Relaxed structures from a DFT study of an N vacancy near the interface of Si3N4 on the polar faces of GaN

They can include metastable forms and reference structures, such as a clean host or a free molecule. Learned potentials proposed many of the starting structures, and made any amorphous part.

A periodic cell (Ga75H21N145Si50, charge +1), relaxed in r2SCAN:
291
Lattice="11.4786 0 0 -0.4415 11.4701 0 -0.2932 -0.2245 23.9293" pbc="T T T"
H 7.251 10.296 0.028
N 10.158 1.23 0.448
N 0.032 6.628 0.547
N 9.183 4.403 0.69
N 1.684 0.43 0.848
N 6.992 1.964 0.807
N 3.838 2.712 0.842
N 0.761 3.566 0.839
N 6.131 4.979 0.769
N 2.165 8.855 0.839
N 10.537 9.633 0.79
N 4.302 11.088 0.783
N 3.056 5.776 0.876
N 8.303 7.353 0.933
N 5.264 8.076 0.901
N 7.418 10.401 1.018
Ga 8.738 2.498 1.252
Ga 9.232 10.971 1.322
Ga 6.528 0.27 1.448
Ga 0.401 1.678 1.358
Ga 5.69 3.171 1.411
Ga 10.949 4.874 1.423
Ga 4.753 6.26 1.418
Ga 1.781 7.028 1.369
Ga 10.134 7.837 1.351
Ga 0.839 10.181 1.39
Ga 3.372 0.899 1.454
Ga 2.582 4.082 1.465
Ga 7.845 5.558 1.463
Ga 3.916 9.336 1.495
Ga 6.998 8.612 1.564
N 0.353 1.74 3.34
N 8.795 2.505 3.276
N 10.964 4.833 3.348
N 10.102 7.844 3.319
N 9.218 10.934 3.308
N 6.532 0.192 3.406
N 3.472 0.945 3.407
N 5.652 3.26 3.375
N 2.567 3.999 3.411
N 7.873 5.548 3.388
N 4.814 6.315 3.394
N 1.686 7.087 3.36
N 3.908 9.36 3.418
N 0.81 10.12 3.369
N 7.001 8.609 3.471
Ga 1.679 0.449 3.983
Ga 10.089 1.236 3.99
Ga 7.011 1.993 3.955
Ga 3.898 2.731 4.025
Ga 0.8 3.507 3.995
Ga 9.207 4.267 3.986
Ga 6.102 5.027 4.024
Ga 3.021 5.804 3.979
Ga -0.058 6.602 4.023
Ga 8.349 7.332 4.019
Ga 2.119 8.86 4.02
Ga 10.527 9.641 3.982
Ga 7.454 10.423 4.01
Ga 5.229 8.081 4.062
Ga 4.342 11.155 4.054
N 7.005 1.982 5.934
N 9.208 4.277 5.949
N 3.016 5.803 5.95
N 1.684 0.454 5.962
N 10.09 1.222 5.959
N 3.899 2.74 5.98
N 0.804 3.508 5.956
N 6.116 5.03 5.975
N -0.078 6.586 5.982
N 8.339 7.341 5.969
N 5.229 8.093 6.005
N 2.128 8.873 5.973
N 10.523 9.636 5.954
N 7.451 10.404 5.972
N 4.34 11.157 6.002
Ga 6.556 0.205 6.594
Ga 3.442 0.962 6.616
Ga 0.378 1.728 6.619
Ga 8.759 2.489 6.582
Ga 5.67 3.236 6.586
Ga 2.573 4.019 6.594
Ga 10.978 4.785 6.589
Ga 7.881 5.558 6.574
Ga 4.777 6.295 6.593
Ga 1.709 7.085 6.589
Ga 10.085 7.873 6.621
Ga 7.006 8.615 6.586
Ga 3.891 9.37 6.607
Ga 0.807 10.148 6.616
Ga 9.213 10.911 6.606
N 8.756 2.497 8.541
N 5.665 3.229 8.543
N 10.991 4.788 8.549
N 7.876 5.576 8.536
N 4.779 6.282 8.545
N 1.709 7.088 8.538
N 6.548 0.187 8.563
N 3.444 0.961 8.577
N 0.388 1.724 8.597
N 2.574 4.013 8.557
N 10.073 7.896 8.609
N 7 8.612 8.556
N 3.889 9.353 8.551
N 0.812 10.143 8.595
N 9.213 10.911 8.572
Ga 9.207 4.294 9.118
Ga 6.112 5.007 9.145
Ga -0.056 6.595 9.129
Ga 5.218 8.074 9.129
Ga 10.086 1.228 9.191
Ga 6.99 1.972 9.183
Ga 3.894 2.745 9.211
Ga 0.834 3.507 9.236
Ga 3.004 5.793 9.189
Ga 8.309 7.346 9.209
Ga 2.132 8.858 9.218
Ga 7.446 10.4 9.181
Ga 4.317 11.138 9.171
Ga 1.707 0.441 9.278
Ga 10.543 9.691 9.277
N 9.194 4.365 11.047
N 10.061 1.246 11.133
N 6.135 4.979 11.099
N 2.998 5.794 11.138
N -0.066 6.637 11.055
N 5.258 8.027 11.067
N 4.284 11.085 11.109
N 6.997 1.945 11.155
N 3.899 2.756 11.169
N 0.825 3.526 11.237
N 2.155 8.829 11.179
N 7.449 10.354 11.154
N 1.722 0.43 11.265
N 10.558 9.764 11.316
Ga 6.481 0.133 11.716
Ga 8.769 2.564 11.691
Ga 10.966 4.862 11.653
Ga 7.848 5.61 11.695
Ga 4.785 6.238 11.702
Ga 7.021 8.537 11.658
Ga 5.668 3.198 11.782
Ga 1.694 7.05 11.819
Ga 10.21 7.947 11.764
Ga 3.946 9.28 11.75
Ga 3.498 0.963 11.862
Ga 0.351 1.71 11.855
Ga 2.602 4.043 11.927
Ga 9.122 11.014 11.888
Ga 0.968 10.12 12.023
H 3.771 1.113 13.442
H 0.205 1.51 13.389
N 6.109 -0.018 13.544
N 8.953 2.953 13.537
N 6.999 8.259 13.544
N 10.806 5.2 13.577
N 8.106 5.787 13.584
N 5.022 6.088 13.591
N 10.003 7.819 13.618
N 1.406 7.129 13.732
N 4.069 8.675 13.73
N 2.95 4.274 13.796
N 9.035 -0.01 13.925
N 5.58 3.126 13.858
H -0.007 4.53 14.005
N 1.574 9.815 13.956
H 6.551 3.372 14.088
Si 9.166 4.572 14.061
Si 8.406 7.423 14.142
H 4.279 9.61 14.118
Si 5.498 7.598 14.179
Si -0.202 6.822 14.271
Si 4.556 4.639 14.355
H 0.448 2.653 14.451
Si 2.392 8.335 14.481
H 9.335 10.969 14.483
Si 5.596 1.316 14.572
Si 6.968 11.174 14.617
Si 8.84 1.716 14.704
N 0.548 3.402 15.141
N 7.261 1.372 15.265
Si 2.175 3.899 15.267
Si 0.897 10.597 15.252
N 1.521 0.803 15.5
N 9.202 4.337 15.727
N 10.672 10.64 15.671
N 3.37 2.732 15.841
N 8.473 7.854 15.84
N 4.659 0.448 15.896
N 10.098 1.836 15.9
N 5.703 7.647 15.885
N 6.599 10.165 15.917
N -0.387 6.786 16.008
N 4.713 4.825 16.081
Si 10.61 3.46 16.167
N 2.811 8.035 16.159
Si -0.103 0.801 16.281
Si 3.022 1.171 16.277
H 9.037 5.118 16.35
N 1.954 5.251 16.392
Si 7.044 8.583 16.443
Si 9.806 7.581 16.898
Si 4.383 7.918 16.892
N 1.292 10.017 16.888
Si 5.277 10.857 16.917
Si 4.54 3.333 16.98
H 6.429 2.056 17.066
Si 3.449 5.386 17.2
Si 0.503 5.745 17.155
Si -0.362 10.192 17.296
N 4.254 9.567 17.519
N 11.068 4.207 17.606
Si 2.516 9.16 17.602
N 5.696 2.351 17.716
H 6.812 6.036 17.835
N 2.595 1.345 17.924
N 10.301 8.91 17.934
N -0.143 0.31 17.998
N 9.396 6.428 18.081
N 4.072 6.691 18.092
N 6.855 0.111 18.167
N 3.496 3.993 18.192
N 7.09 8.758 18.15
H 2.058 0.601 18.342
N 0.605 6.744 18.583
H 8.732 2.132 18.676
Si 7.927 5.982 18.794
Si 2.674 2.722 18.937
Si 7.374 10.354 18.881
N 9.647 2.197 19.115
Si 10.062 3.878 19.053
Si 5.912 1.267 19.153
N 8.357 4.418 19.335
N 2.111 8.843 19.332
Si 10.365 0.677 19.42
Si 10.567 6.504 19.371
N 8.982 10.665 19.499
Si 10.111 9.288 19.643
Si 6.505 8.116 19.722
Si 4.281 6.268 19.824
N 4.979 -0.076 19.95
Si 1.607 7.262 19.942
N 1.301 3.019 19.964
N 3.82 2.29 20.116
N 10.932 4.97 20.071
N 5.429 4.893 20.165
N 7.501 6.852 20.246
N 2.567 5.853 20.265
N 9.899 7.763 20.314
N 4.896 7.916 20.269
N 6.643 9.746 20.317
N 6.405 2.465 20.368
Si 7.118 4.03 20.439
N 2.144 0.313 20.507
Si 1.127 4.645 20.613
N -0.025 9.882 20.59
Si 1.72 10.058 20.582
Si 3.778 0.731 20.797
Si 4.899 3.36 20.757
Si 4.782 9.728 20.805
N 10.99 0.929 21.135
Si 1.131 1.59 21.056
H -0.386 10.694 21.11
Si 8.696 7.364 21.473
H 0.165 8.226 21.52
N 0.705 7.362 21.56
N 3.139 9.87 21.676
Si 7.262 10.087 21.919
N 8.365 0.278 22.147
N 7.364 4.296 22.177
N 0.776 4.824 22.323
N 8.207 8.739 22.323
N 4.518 3.631 22.415
N 9.549 6.02 22.364
N 5.531 10.139 22.406
H 7.562 0.821 22.489
N 4.079 0.933 22.474
Si 9.803 1.253 22.501
N 1.676 2.294 22.54
N 10.121 3.028 22.523
H 5.495 6.116 22.567
Si -0.161 6.233 22.651
Si 8.97 4.391 22.84
Si 5.787 4.718 22.946
Si 3.429 2.4 23.048
Si 0.381 3.347 23.045
Si 4.052 10.82 22.961
H 1.929 8.629 23.746
H 10.171 9.394 23.698
H 5.011 7.906 23.81
H 7.955 7.282 23.851

A periodic cell (Ga75H21N145Si50, net moment 1 μB), relaxed in r2SCAN:
291
Lattice="11.4786 0 0 -0.4415 11.4701 0 -0.2932 -0.2245 23.9293" pbc="T T T"
H 7.25 10.285 0.027
N 10.153 1.22 0.448
N 0.025 6.62 0.548
N 9.176 4.395 0.689
N 1.677 0.419 0.847
N 6.985 1.952 0.801
N 3.83 2.703 0.841
N 0.755 3.557 0.839
N 6.123 4.97 0.769
N 2.158 8.846 0.842
N 10.531 9.624 0.792
N 4.295 11.079 0.784
N 3.048 5.768 0.872
N 8.296 7.344 0.932
N 5.257 8.068 0.899
N 7.412 10.391 1.017
Ga 8.731 2.487 1.253
Ga 9.226 10.96 1.328
Ga 0.395 1.669 1.362
Ga 5.684 3.159 1.41
Ga 10.944 4.865 1.424
Ga 4.743 6.252 1.42
Ga 1.773 7.019 1.376
Ga 10.127 7.828 1.355
Ga 0.831 10.171 1.398
Ga 6.523 0.259 1.451
Ga 3.364 0.889 1.457
Ga 2.575 4.075 1.469
Ga 7.838 5.549 1.464
Ga 3.909 9.327 1.499
Ga 6.991 8.603 1.565
N 0.347 1.73 3.34
N 8.789 2.489 3.27
N 10.959 4.824 3.346
N 10.094 7.833 3.318
N 9.212 10.92 3.311
N 6.526 0.179 3.406
N 3.464 0.933 3.408
N 5.644 3.245 3.369
N 2.56 3.991 3.411
N 7.864 5.535 3.385
N 4.803 6.306 3.391
N 1.678 7.078 3.363
N 3.901 9.349 3.419
N 0.802 10.109 3.373
N 6.993 8.598 3.469
Ga 1.671 0.437 3.994
Ga 10.084 1.222 3.995
Ga 7.003 1.98 3.958
Ga 3.889 2.72 4.029
Ga 0.793 3.498 4.002
Ga 9.202 4.252 3.983
Ga 6.089 5.015 4.021
Ga 3.012 5.796 3.99
Ga -0.068 6.594 4.034
Ga 8.341 7.321 4.023
Ga 2.112 8.849 4.032
Ga 10.52 9.626 3.995
Ga 7.447 10.409 4.02
Ga 5.223 8.071 4.069
Ga 4.335 11.143 4.06
N 6.998 1.968 5.928
N 9.207 4.257 5.933
N 1.674 0.44 5.966
N 10.085 1.206 5.958
N 3.887 2.727 5.978
N 0.798 3.499 5.958
N 6.096 5.014 5.96
N 3.004 5.796 5.955
N -0.091 6.58 5.986
N 8.328 7.322 5.963
N 5.224 8.082 6.006
N 2.122 8.862 5.981
N 10.514 9.616 5.962
N 7.446 10.387 5.976
N 4.333 11.143 6.004
Ga 6.551 0.189 6.601
Ga 3.434 0.949 6.624
Ga 0.371 1.719 6.628
Ga 8.753 2.475 6.583
Ga 5.66 3.222 6.587
Ga 2.566 4.011 6.603
Ga 10.969 4.778 6.597
Ga 7.869 5.532 6.557
Ga 4.769 6.286 6.604
Ga 1.693 7.075 6.607
Ga 7.005 8.594 6.608
Ga 3.888 9.355 6.622
Ga 0.797 10.134 6.633
Ga 9.209 10.896 6.619
Ga 10.061 7.855 6.652
N 8.75 2.474 8.533
N 5.65 3.205 8.535
N 10.984 4.787 8.549
N 7.854 5.515 8.485
N 4.771 6.276 8.549
N 6.544 0.172 8.56
N 3.437 0.949 8.578
N 0.385 1.721 8.601
N 2.568 4.01 8.562
N 1.69 7.084 8.55
N 10.029 7.877 8.628
N 7.006 8.59 8.566
N 3.889 9.34 8.562
N 0.803 10.133 8.604
N 9.214 10.9 8.576
Ga 9.198 4.275 9.11
Ga 6.098 4.985 9.146
Ga 10.082 1.218 9.197
Ga 6.984 1.959 9.186
Ga 3.883 2.735 9.218
Ga 0.824 3.51 9.245
Ga 2.995 5.795 9.204
Ga -0.084 6.604 9.162
Ga 5.23 8.065 9.157
Ga 2.129 8.852 9.235
Ga 7.447 10.383 9.189
Ga 4.314 11.128 9.178
Ga 1.7 0.433 9.291
Ga 8.261 7.263 9.282
Ga 10.532 9.67 9.309
N 9.193 4.353 11.031
N 10.063 1.267 11.133
N 6.097 4.947 11.092
N 2.988 5.817 11.149
N -0.115 6.689 11.08
N 5.313 8.037 11.09
N 7.453 10.392 11.15
N 4.284 11.088 11.114
N 6.989 1.947 11.154
N 3.883 2.756 11.173
N 0.818 3.55 11.239
N 2.172 8.839 11.19
N 1.735 0.454 11.275
N 10.61 9.826 11.338
Ga 10.949 4.897 11.644
Ga 7.837 5.664 11.585
Ga 6.485 0.135 11.714
Ga 8.762 2.576 11.686
Ga 4.797 6.247 11.7
Ga 7.144 8.54 11.672
Ga 5.657 3.197 11.78
Ga 1.656 7.07 11.82
Ga 10.057 8.024 11.776
Ga 3.975 9.271 11.752
Ga 3.505 0.969 11.862
Ga 0.351 1.729 11.853
Ga 2.597 4.062 11.924
Ga 9.139 11.027 11.876
Ga 0.974 10.133 12.026
H 0.204 1.533 13.389
N 6.104 -0.029 13.543
H 3.824 1.128 13.451
N 8.938 2.961 13.534
N 8.12 5.815 13.517
N 10.805 5.213 13.574
N 5.024 6.091 13.595
N 7.003 8.278 13.57
N 1.416 7.13 13.745
N 10.03 7.856 13.669
N 4.074 8.675 13.74
N 2.949 4.273 13.799
N 9.027 0.003 13.928
N 5.574 3.126 13.86
H -0.008 4.542 13.991
Si 9.152 4.593 14.028
N 1.588 9.824 13.968
H 6.548 3.367 14.082
Si 8.423 7.433 14.132
H 4.287 9.613 14.118
Si 5.508 7.601 14.177
Si -0.198 6.838 14.272
H 0.438 2.666 14.442
Si 4.557 4.641 14.352
Si 2.398 8.339 14.482
H 9.328 10.979 14.477
Si 5.574 1.31 14.554
Si 6.962 11.173 14.616
Si 8.823 1.723 14.698
N 0.543 3.404 15.144
N 7.244 1.372 15.262
Si 2.171 3.899 15.266
Si 0.894 10.598 15.255
N 1.513 0.806 15.504
N 9.191 4.358 15.703
N 10.666 10.645 15.675
N 3.363 2.729 15.846
N 4.649 0.442 15.898
N 10.083 1.845 15.9
N 5.698 7.644 15.892
N 8.466 7.836 15.851
N 6.598 10.165 15.923
N -0.381 6.78 16.019
N 4.71 4.821 16.084
Si 10.593 3.473 16.15
N 2.808 8.035 16.169
Si -0.115 0.809 16.277
Si 3.016 1.167 16.279
H 9.03 5.14 16.323
N 1.952 5.244 16.402
Si 7.042 8.576 16.439
Si 9.807 7.575 16.895
Si 4.38 7.917 16.895
N 1.287 10.023 16.897
Si 5.272 10.854 16.913
Si 4.537 3.328 16.977
H 6.415 2.042 17.056
Si 3.45 5.382 17.201
Si 0.499 5.741 17.156
Si -0.368 10.196 17.296
N 4.252 9.566 17.528
N 11.051 4.204 17.601
Si 2.512 9.159 17.599
N 5.693 2.345 17.715
H 6.807 6.037 17.837
N 2.592 1.34 17.928
N 10.301 8.909 17.936
N -0.154 0.315 17.999
N 9.394 6.428 18.088
N 4.071 6.687 18.097
N 6.853 0.109 18.17
N 3.498 3.989 18.197
N 7.086 8.755 18.152
H 2.048 0.598 18.342
N 0.602 6.735 18.592
H 8.735 2.125 18.651
Si 7.923 5.982 18.793
Si 2.671 2.719 18.936
Si 7.37 10.349 18.88
Si 10.052 3.874 19.046
Si 5.912 1.263 19.15
N 9.634 2.194 19.123
N 8.348 4.416 19.333
N 2.108 8.838 19.335
Si 10.357 0.676 19.419
Si 10.563 6.499 19.373
N 8.977 10.66 19.503
Si 10.108 9.284 19.642
Si 6.5 8.114 19.719
Si 4.276 6.265 19.824
Si 1.603 7.257 19.944
N 4.975 -0.077 19.953
N 1.294 3.015 19.962
N 3.808 2.289 20.124
N 10.923 4.961 20.072
N 5.425 4.89 20.17
N 7.496 6.849 20.248
N 2.564 5.849 20.271
N 9.897 7.76 20.319
N 4.893 7.912 20.273
N 6.638 9.743 20.318
N 6.397 2.463 20.368
Si 7.111 4.028 20.437
N 2.14 0.308 20.509
Si 1.119 4.64 20.612
N -0.029 9.878 20.594
Si 1.716 10.052 20.582
Si 3.773 0.728 20.798
Si 4.892 3.356 20.758
Si 4.778 9.725 20.804
N 10.984 0.925 21.136
Si 1.126 1.586 21.054
H -0.39 10.69 21.111
Si 8.691 7.361 21.473
H 0.16 8.22 21.524
N 0.702 7.357 21.566
N 3.135 9.864 21.677
Si 7.256 10.083 21.919
N 8.359 0.274 22.149
N 7.359 4.291 22.177
N 0.769 4.817 22.323
N 8.201 8.735 22.324
N 4.512 3.624 22.417
N 9.543 6.015 22.365
N 5.526 10.135 22.406
H 7.559 0.813 22.502
N 4.073 0.926 22.476
Si 9.799 1.247 22.502
N 1.67 2.289 22.539
N 10.115 3.022 22.525
H 5.49 6.11 22.569
Si -0.166 6.227 22.653
Si 8.964 4.385 22.841
Si 5.781 4.712 22.948
Si 3.423 2.393 23.049
Si 0.375 3.341 23.046
Si 4.046 10.813 22.962
H 1.92 8.62 23.749
H 10.167 9.386 23.7
H 7.95 7.274 23.85
H 5.002 7.898 23.809

A periodic cell (Ga75H21N145Si50, charge +3), relaxed in HSE06:
291
Lattice="11.4786 0 0 -0.4415 11.4701 0 -0.2932 -0.2245 23.9293" pbc="T T T"
H 7.236 10.281 0.035
N 10.157 1.232 0.446
N 0.026 6.631 0.546
N 9.182 4.406 0.691
N 6.992 1.968 0.83
N 3.838 2.715 0.838
N 0.76 3.566 0.836
N 6.13 4.984 0.766
N 2.164 8.86 0.837
N 10.534 9.634 0.799
N 4.303 11.09 0.778
N 1.683 0.435 0.872
N 3.053 5.778 0.9
N 8.304 7.358 0.947
N 5.268 8.083 0.913
N 7.413 10.399 1.022
Ga 8.74 2.5 1.239
Ga 9.226 10.975 1.307
Ga 6.525 0.271 1.44
Ga 3.376 0.904 1.445
Ga 0.398 1.684 1.352
Ga 5.685 3.176 1.4
Ga 10.952 4.877 1.407
Ga 4.753 6.264 1.407
Ga 1.777 7.034 1.358
Ga 10.132 7.839 1.352
Ga 0.838 10.183 1.383
Ga 2.578 4.08 1.459
Ga 7.844 5.561 1.458
Ga 3.913 9.342 1.488
Ga 6.999 8.614 1.577
N 0.349 1.747 3.341
N 8.794 2.507 3.274
N 10.965 4.836 3.339
N 10.099 7.848 3.337
N 9.215 10.943 3.302
N 6.528 0.198 3.406
N 3.473 0.95 3.406
N 5.648 3.264 3.372
N 2.564 4.002 3.411
N 7.873 5.554 3.4
N 4.811 6.321 3.392
N 1.687 7.096 3.358
N 3.903 9.369 3.417
N 0.81 10.126 3.368
N 7.002 8.614 3.497
Ga 7.009 2.001 3.934
Ga 1.679 0.457 3.963
Ga 10.089 1.242 3.979
Ga 3.894 2.735 4.013
Ga 0.799 3.512 3.984
Ga 9.214 4.264 3.961
Ga 6.09 5.029 4.001
Ga 3.018 5.807 3.958
Ga -0.05 6.599 4.001
Ga 8.349 7.335 4.019
Ga 5.213 8.086 4.043
Ga 2.116 8.867 4.01
Ga 10.527 9.658 3.957
Ga 7.454 10.442 3.99
Ga 4.339 11.162 4.044
N 7.003 1.995 5.931
N 9.218 4.269 5.935
N 3.017 5.808 5.946
N 10.526 9.662 5.94
N 1.682 0.465 5.957
N 10.089 1.227 5.96
N 3.892 2.746 5.977
N 0.801 3.517 5.956
N 6.097 5.032 5.963
N -0.063 6.58 5.97
N 8.336 7.348 6.036
N 5.207 8.101 5.997
N 2.121 8.88 5.975
N 7.449 10.432 5.964
N 4.338 11.164 6.003
Ga 7.866 5.504 6.501
Ga 10.147 7.896 6.543
Ga 6.96 8.666 6.512
Ga 6.547 0.225 6.581
Ga 3.438 0.97 6.599
Ga 0.378 1.737 6.603
Ga 8.758 2.487 6.568
Ga 5.658 3.237 6.568
Ga 2.57 4.026 6.577
Ga 10.979 4.787 6.58
Ga 4.77 6.302 6.579
Ga 1.718 7.089 6.577
Ga 3.877 9.384 6.597
Ga 0.811 10.166 6.599
Ga 9.213 10.923 6.593
N 8.754 2.505 8.542
N 5.657 3.24 8.538
N 7.863 5.548 8.509
N 1.709 7.095 8.538
N 6.978 8.644 8.542
N 6.545 0.199 8.566
N 3.442 0.968 8.57
N 0.383 1.735 8.594
N 2.568 4.025 8.552
N 10.98 4.801 8.555
N 4.782 6.297 8.55
Ga 8.322 7.355 8.647
N 10.105 7.914 8.585
N 3.884 9.364 8.554
N 0.806 10.153 8.592
N 9.208 10.915 8.574
Ga 9.208 4.293 9.113
Ga 6.096 5.012 9.123
Ga -0.048 6.596 9.122
Ga 5.205 8.086 9.119
Ga 10.088 1.237 9.177
Ga 6.986 1.989 9.164
Ga 3.882 2.752 9.191
Ga 0.831 3.516 9.226
Ga 3.002 5.798 9.178
Ga 2.123 8.868 9.202
Ga 7.446 10.424 9.168
Ga 4.311 11.15 9.159
Ga 1.704 0.454 9.258
Ga 10.542 9.711 9.268
N 10.068 1.242 11.127
N 6.994 1.988 11.148
N 9.186 4.364 11.055
N 6.097 4.974 11.093
N 3.01 5.796 11.136
N -0.054 6.641 11.058
N 5.232 8.049 11.074
N 4.284 11.095 11.11
N 3.872 2.76 11.156
N 0.814 3.545 11.232
N 2.124 8.836 11.176
N 7.455 10.412 11.161
N 1.722 0.451 11.25
N 10.561 9.8 11.326
Ga 6.457 0.218 11.717
Ga 8.789 2.533 11.697
Ga 10.963 4.871 11.671
Ga 4.774 6.249 11.723
Ga 0.356 1.729 11.847
Ga 5.612 3.171 11.789
Ga 1.729 7.04 11.825
Ga 3.882 9.306 11.755
Ga 3.486 0.975 11.857
Ga 2.59 4.048 11.933
Ga 7.742 5.262 11.881
Ga 10.506 8.041 11.897
Ga 6.724 8.86 11.855
Ga 9.136 11.042 11.933
Ga 1.005 10.178 12.041
H 3.755 1.101 13.436
H 0.202 1.508 13.382
N 6.135 -0.008 13.545
N 8.955 2.962 13.54
N 6.992 8.203 13.544
N 10.832 5.188 13.598
N 8.142 5.77 13.616
N 5.044 6.051 13.595
N 10.018 7.797 13.645
N 1.397 7.145 13.729
N 4.071 8.655 13.73
N 2.939 4.278 13.799
N 9.05 -0.004 13.94
N 5.571 3.106 13.858
H 0.016 4.511 14.026
N 1.584 9.823 13.954
H 6.539 3.349 14.094
Si 9.218 4.558 14.11
H 4.289 9.576 14.14
Si 8.422 7.416 14.158
Si 5.476 7.552 14.215
Si -0.183 6.796 14.317
Si 4.541 4.61 14.374
H 0.467 2.632 14.489
Si 2.391 8.341 14.498
H 9.351 10.989 14.513
Si 5.599 1.314 14.596
Si 6.981 11.197 14.642
Si 8.853 1.731 14.726
N 0.556 3.398 15.157
N 7.27 1.383 15.271
Si 2.18 3.903 15.287
Si 0.907 10.599 15.262
N 1.53 0.804 15.501
N 10.682 10.64 15.668
N 3.383 2.735 15.832
N 9.217 4.316 15.761
N 8.473 7.849 15.84
N 4.665 0.451 15.893
N 10.117 1.832 15.901
N 5.707 7.641 15.898
N 6.599 10.161 15.91
N -0.389 6.77 16.028
N 4.706 4.824 16.087
Si 10.633 3.447 16.201
N 2.817 8.033 16.16
Si -0.088 0.794 16.293
Si 3.028 1.177 16.282
H 9.046 5.085 16.396
N 1.951 5.254 16.399
Si 7.046 8.585 16.454
Si 9.806 7.574 16.917
Si 4.385 7.919 16.909
N 1.293 10.008 16.882
Si 5.281 10.858 16.93
Si 4.538 3.332 16.993
H 6.432 2.054 17.083
Si 3.446 5.387 17.212
Si 0.502 5.734 17.184
Si -0.359 10.187 17.3
N 4.251 9.567 17.51
N 11.082 4.206 17.628
Si 2.516 9.158 17.611
N 5.686 2.341 17.718
H 6.818 6.038 17.847
N 2.59 1.356 17.918
N 10.299 8.907 17.931
N -0.136 0.304 17.997
N 9.402 6.416 18.089
N 4.071 6.692 18.098
N 6.841 0.11 18.168
N 3.496 3.994 18.196
N 7.089 8.762 18.152
H 2.063 0.609 18.343
N 0.605 6.748 18.59
H 8.704 2.148 18.795
Si 7.931 5.981 18.811
Si 2.683 2.72 18.948
Si 7.37 10.359 18.885
N 9.665 2.203 19.11
Si 10.068 3.882 19.073
Si 5.889 1.271 19.163
N 2.115 8.843 19.329
Si 10.373 0.678 19.425
N 8.366 4.419 19.351
Si 10.571 6.507 19.387
N 8.982 10.669 19.489
Si 10.107 9.293 19.642
Si 6.507 8.117 19.728
Si 4.285 6.269 19.833
Si 1.608 7.263 19.946
N 4.981 -0.087 19.951
N 1.32 3.027 19.977
N 3.853 2.268 20.094
N 10.944 4.974 20.082
N 5.432 4.893 20.174
N 2.57 5.858 20.266
N 7.501 6.852 20.253
N 9.892 7.769 20.316
N 4.897 7.919 20.265
N 6.647 9.745 20.318
N 6.414 2.47 20.366
Si 7.117 4.038 20.448
N 2.144 0.318 20.496
Si 1.141 4.654 20.623
N -0.022 9.887 20.576
Si 1.722 10.062 20.575
Si 3.779 0.716 20.801
Si 4.907 3.352 20.76
Si 4.785 9.729 20.806
N 10.996 0.928 21.138
Si 1.137 1.594 21.058
H -0.381 10.695 21.099
N 0.696 7.359 21.546
Si 8.693 7.367 21.478
H 0.152 8.219 21.497
N 3.142 9.884 21.666
Si 7.265 10.086 21.921
N 8.373 0.273 22.147
N 7.363 4.3 22.181
N 0.78 4.827 22.328
N 8.201 8.735 22.331
H 7.564 0.827 22.445
N 4.517 3.625 22.413
N 9.547 6.022 22.365
N 5.532 10.139 22.402
N 4.075 0.933 22.474
Si 9.807 1.253 22.502
N 1.676 2.295 22.542
N 10.121 3.028 22.526
H 5.482 6.116 22.566
Si -0.167 6.23 22.643
Si 8.97 4.393 22.84
Si 5.784 4.719 22.939
Si 3.427 2.4 23.045
Si 0.379 3.348 23.041
Si 4.055 10.823 22.954
H 1.928 8.637 23.746
H 10.167 9.387 23.709
H 5.026 7.918 23.825
H 7.957 7.297 23.867
